Relaxed crystal structures

NaCd4As3 (R-3m), relaxed in PBE:
{"group": "R-3m", "cell": {"a": 4.522, "c": 34.379}, "sites": [["Na", "3a", 0, 0, 0], ["Cd", "6c", 0, 0, 0.2009], ["Cd", "6c", 0, 0, 0.405], ["As", "3b", 0, 0, 0.5], ["As", "6c", 0, 0, 0.2794]]}

RbCd4As3 (R-3m), relaxed in PBE:
{"group": "R-3m", "cell": {"a": 4.556, "c": 37.686}, "sites": [["Rb", "3a", 0, 0, 0], ["Cd", "6c", 0, 0, 0.1974], ["Cd", "6c", 0, 0, 0.4138], ["As", "3b", 0, 0, 0.5], ["As", "6c", 0, 0, 0.2686]]}

RbZn4As3 (R-3m), relaxed in PBE:
{"group": "R-3m", "cell": {"a": 4.223, "c": 36.326}, "sites": [["Rb", "3a", 0, 0, 0], ["Zn", "6c", 0, 0, 0.196], ["Zn", "6c", 0, 0, 0.4176], ["As", "3b", 0, 0, 0.5], ["As", "6c", 0, 0, 0.2637]]}

NaMg4As3 (R-3m), relaxed in PBE:
{"group": "R-3m", "cell": {"a": 4.415, "c": 33.695}, "sites": [["Na", "3a", 0, 0, 0], ["Mg", "6c", 0, 0, 0.2], ["Mg", "6c", 0, 0, 0.406], ["As", "3b", 0, 0, 0.5], ["As", "6c", 0, 0, 0.2766]]}

Li4CaTe3 (R-3m), relaxed in PBE:
{"group": "R-3m", "cell": {"a": 4.578, "c": 33.603}, "sites": [["Ca", "3a", 0, 0, 0], ["Li", "6c", 0, 0, 0.1948], ["Li", "6c", 0, 0, 0.416], ["Te", "3b", 0, 0, 0.5], ["Te", "6c", 0, 0, 0.2788]]}

Li4SrTe3 (R-3m), relaxed in PBE:
{"group": "R-3m", "cell": {"a": 4.649, "c": 34.371}, "sites": [["Sr", "3a", 0, 0, 0], ["Li", "6c", 0, 0, 0.1935], ["Li", "6c", 0, 0, 0.418], ["Te", "3b", 0, 0, 0.5], ["Te", "6c", 0, 0, 0.2754]]}

Li4BaTe3 (R-3m), relaxed in PBE:
{"group": "R-3m", "cell": {"a": 4.723, "c": 35.24}, "sites": [["Ba", "3a", 0, 0, 0], ["Li", "6c", 0, 0, 0.1922], ["Li", "6c", 0, 0, 0.4202], ["Te", "3b", 0, 0, 0.5], ["Te", "6c", 0, 0, 0.2721]]}

Li4LaTe3 (R-3m), relaxed in PBE:
{"group": "R-3m", "cell": {"a": 4.558, "c": 34.333}, "sites": [["La", "3a", 0, 0, 0], ["Li", "6c", 0, 0, 0.1935], ["Li", "6c", 0, 0, 0.4165], ["Te", "3b", 0, 0, 0.5], ["Te", "6c", 0, 0, 0.2755]]}

Na4BaTe3 (R-3m), relaxed in PBE:
{"group": "R-3m", "cell": {"a": 5.126, "c": 37.488}, "sites": [["Ba", "3a", 0, 0, 0], ["Na", "6c", 0, 0, 0.1955], ["Na", "6c", 0, 0, 0.4152], ["Te", "3b", 0, 0, 0.5], ["Te", "6c", 0, 0, 0.2807]]}

Li4EuTe3 (R-3m), relaxed in PBE:
{"group": "R-3m", "cell": {"a": 4.616, "c": 34.055}, "sites": [["Eu", "3a", 0, 0, 0], ["Li", "6c", 0, 0, 0.1939], ["Li", "6c", 0, 0, 0.4171], ["Te", "3b", 0, 0, 0.5], ["Te", "6c", 0, 0, 0.2767]]}
